Relaxed structures from a DFT study of a vacancy of C next to a vacancy of C in C (Fd-3m)

They can include metastable forms, forms that only their symmetry keeps from distorting, and reference structures, such as a clean host or a free molecule. Many lattices were held, and may come from another functional. Learned potentials proposed many of the starting structures, and made any amorphous part.

A supercell with the defect (214 C atoms, charge +1, net moment 1 μB), relaxed in HSE06:
214
Lattice="0 0 10.6793 0 -10.6793 0 10.6793 0 0" pbc="T T T"
C 0.447 -10.236 0.445
C 7.565 -10.234 0.445
C 2.224 -8.454 0.446
C 5.786 -8.451 0.445
C 9.344 -8.455 0.445
C 0.443 -6.676 0.446
C 4.002 -6.673 0.444
C 7.564 -6.673 0.444
C 2.214 -4.89 0.44
C 5.779 -4.891 0.441
C 9.345 -4.894 0.444
C 0.454 -3.119 0.442
C 3.974 -3.105 0.423
C 7.56 -3.113 0.442
C 2.233 -1.347 0.436
C 5.781 -1.329 0.445
C 9.345 -1.337 0.445
C 4.006 -10.223 0.453
C 3.113 -9.34 1.338
C 6.674 -9.344 1.334
C 10.233 -9.344 1.336
C 1.333 -7.565 1.335
C 4.895 -7.564 1.335
C 8.454 -7.564 1.335
C 3.117 -5.793 1.343
C 6.673 -5.784 1.334
C 10.233 -5.785 1.335
C 1.333 -4.005 1.341
C 4.891 -4.008 1.333
C 8.452 -4.004 1.333
C 3.11 -2.225 1.335
C 6.67 -2.225 1.331
C 10.225 -2.221 1.345
C 1.33 -0.44 1.342
C 4.892 -0.443 1.334
C 8.453 -0.444 1.335
C 2.227 -10.234 2.227
C 5.786 -10.233 2.225
C 9.345 -10.235 2.225
C 0.445 -8.455 2.225
C 4.005 -8.452 2.226
C 7.565 -8.454 2.225
C 2.222 -6.676 2.227
C 5.784 -6.673 2.223
C 9.344 -6.675 2.225
C 0.443 -4.895 2.226
C 4.002 -4.894 2.223
C 7.564 -4.894 2.223
C 2.223 -3.115 2.225
C 5.781 -3.112 2.221
C 9.342 -3.117 2.226
C 0.445 -1.335 2.227
C 4.004 -1.335 2.223
C 7.564 -1.334 2.224
C 1.334 -9.345 3.116
C 4.895 -9.344 3.114
C 8.454 -9.345 3.115
C 3.115 -7.565 3.115
C 6.674 -7.565 3.114
C 10.234 -7.565 3.115
C 1.333 -5.785 3.116
C 4.895 -5.785 3.114
C 8.454 -5.785 3.114
C 3.114 -4.004 3.115
C 6.674 -4.006 3.112
C 10.233 -4.005 3.116
C 1.335 -2.225 3.117
C 4.894 -2.224 3.113
C 8.454 -2.225 3.115
C 3.115 -0.445 3.115
C 6.675 -0.444 3.114
C 10.234 -0.445 3.118
C 0.446 -10.235 4.006
C 4.007 -10.234 4.003
C 7.566 -10.234 4.005
C 2.226 -8.454 4.004
C 5.786 -8.454 4.004
C 9.345 -8.455 4.005
C 0.445 -6.675 4.005
C 4.005 -6.676 4.002
C 7.565 -6.675 4.004
C 2.224 -4.895 4.004
C 5.786 -4.895 4.001
C 9.344 -4.895 4.005
C 0.446 -3.116 4.006
C 4.005 -3.115 4.002
C 7.566 -3.115 4.003
C 2.226 -1.336 4.004
C 5.786 -1.334 4.002
C 9.346 -1.335 4.007
C 3.118 -9.343 4.893
C 6.676 -9.345 4.894
C 10.235 -9.346 4.896
C 1.334 -7.566 4.894
C 4.895 -7.565 4.894
C 8.454 -7.565 4.895
C 3.113 -5.788 4.891
C 6.674 -5.785 4.894
C 10.233 -5.786 4.894
C 1.336 -4.004 4.896
C 4.895 -4.006 4.89
C 8.456 -4.006 4.895
C 3.117 -2.225 4.894
C 6.678 -2.224 4.891
C 10.239 -2.227 4.899
C 1.339 -0.446 4.897
C 4.897 -0.445 4.893
C 8.456 -0.446 4.896
C 2.226 -10.228 5.779
C 5.786 -10.234 5.784
C 9.347 -10.236 5.786
C 0.446 -8.456 5.785
C 4.007 -8.453 5.784
C 7.566 -8.455 5.784
C 2.227 -6.677 5.784
C 5.786 -6.675 5.783
C 9.345 -6.675 5.785
C 0.447 -4.895 5.786
C 4.007 -4.904 5.773
C 7.566 -4.895 5.784
C 2.23 -3.116 5.783
C 5.793 -3.118 5.773
C 9.349 -3.113 5.789
C 0.45 -1.334 5.788
C 4.008 -1.335 5.779
C 7.566 -1.335 5.786
C 1.339 -9.347 6.676
C 4.897 -9.342 6.674
C 8.456 -9.347 6.675
C 3.115 -7.565 6.674
C 6.675 -7.564 6.674
C 10.234 -7.568 6.674
C 1.33 -5.793 6.67
C 4.892 -5.785 6.673
C 8.453 -5.786 6.673
C 3.111 -4 6.674
C 6.673 -4.003 6.673
C 10.236 -4.012 6.675
C 1.368 -2.233 6.695
C 4.887 -2.224 6.673
C 8.457 -2.226 6.677
C 3.128 -0.449 6.679
C 6.673 -0.446 6.675
C 10.241 -0.449 6.678
C 4.059 -3.171 7.474
C 2.209 -1.279 7.51
C 0.45 -10.237 7.563
C 4.008 -10.228 7.564
C 7.566 -10.236 7.565
C 2.226 -8.454 7.565
C 5.786 -8.452 7.564
C 9.346 -8.457 7.564
C 0.445 -6.677 7.565
C 4.004 -6.673 7.565
C 7.564 -6.674 7.563
C 2.233 -4.886 7.576
C 5.782 -4.896 7.559
C 9.346 -4.895 7.566
C 0.475 -3.111 7.592
C 7.564 -3.114 7.565
C 5.78 -1.336 7.566
C 9.351 -1.339 7.568
C 1.277 -4.087 8.405
C 3.117 -9.343 8.454
C 6.678 -9.341 8.453
C 10.239 -9.348 8.457
C 1.335 -7.567 8.455
C 4.894 -7.563 8.454
C 8.454 -7.566 8.454
C 3.11 -5.785 8.455
C 6.671 -5.781 8.454
C 10.225 -5.795 8.45
C 4.866 -3.98 8.453
C 8.453 -4.004 8.454
C 6.669 -2.223 8.452
C 10.243 -2.231 8.461
C 1.367 -0.464 8.463
C 4.887 -0.443 8.452
C 8.457 -0.448 8.455
C 2.229 -10.232 9.345
C 5.793 -10.223 9.347
C 9.348 -10.239 9.343
C 0.445 -8.456 9.345
C 4.005 -8.452 9.344
C 7.566 -8.453 9.344
C 2.223 -6.675 9.345
C 5.781 -6.671 9.341
C 9.342 -6.676 9.346
C 0.453 -4.892 9.349
C 3.974 -4.874 9.334
C 7.561 -4.892 9.343
C 5.771 -3.106 9.335
C 9.347 -3.116 9.345
C 0.475 -1.362 9.34
C 7.564 -1.335 9.343
C 4.057 -1.244 9.398
C 1.336 -9.345 10.234
C 4.895 -9.34 10.235
C 8.455 -9.345 10.236
C 3.114 -7.565 10.234
C 6.674 -7.562 10.235
C 10.233 -7.566 10.235
C 1.333 -5.791 10.234
C 4.892 -5.783 10.237
C 8.452 -5.783 10.234
C 6.666 -4 10.229
C 10.234 -4.003 10.233
C 4.865 -2.224 10.208
C 8.453 -2.225 10.233
C 3.11 -0.444 10.228
C 6.672 -0.444 10.232
C 10.236 -0.445 10.241
C 3.14 -4.068 10.297
C 1.277 -2.176 10.315
